Relaxed point defects in ThSc2N3 (P-3m1)

Each is one defect in a periodic cell, named by the atoms that it adds and removes. Nearby atoms may have rearranged, and its site needn't be the most stable one. Unless it was free, the lattice is the bulk crystal's, which may come from another functional.

One N vacancy (N26Sc18Th9), relaxed in r2SCAN:
53
Lattice="9.9886 0 0 -4.9943 8.6504 0 4.9943 2.8835 8.3157" pbc="T T T"
Th -1.644 2.883 0
Th 1.644 2.883 0
Th 4.994 2.883 0
Th -3.319 5.785 0
Th 3.319 5.785 0
Th -1.675 8.632 0
Th 1.675 8.632 0
Th 4.994 8.65 0.065
N 4.994 0.967 1.594
N 3.335 3.842 1.594
N 6.654 3.842 1.594
N 1.664 0.96 1.654
N 8.325 0.96 1.654
N 0 3.84 1.651
N -1.669 6.73 1.651
N 1.669 6.73 1.651
N 4.994 6.729 1.654
Sc 9.989 2.043 2.846
Sc 3.225 7.629 2.846
Sc 6.763 7.629 2.846
Sc 3.324 1.919 2.892
Sc 6.665 1.919 2.892
Sc 1.656 4.811 2.892
Sc 4.994 4.813 2.892
Sc 8.332 4.811 2.892
Sc 0 7.679 2.892
N 1.666 2.886 4.158
N 4.994 2.883 4.151
N 8.322 2.886 4.158
N 3.328 5.764 4.158
N 6.661 5.764 4.158
N 9.989 5.767 4.164
N -1.661 8.65 4.158
N 1.661 8.65 4.158
Sc 3.338 3.84 5.424
Sc 6.651 3.84 5.424
Sc 9.989 3.838 5.424
Sc 1.671 6.732 5.424
Sc 8.318 6.732 5.424
Sc 0 9.621 5.424
Sc 4.994 6.607 5.47
Sc 3.225 9.672 5.47
Sc 6.763 9.672 5.47
N 4.994 4.81 6.665
N 8.329 4.809 6.722
N 11.648 4.809 6.722
N 3.331 7.69 6.662
N 6.658 7.69 6.662
N 9.989 7.683 6.722
N 1.669 10.57 6.665
N 4.994 10.571 6.662
N 8.32 10.57 6.665
Th 4.994 8.65 8.25
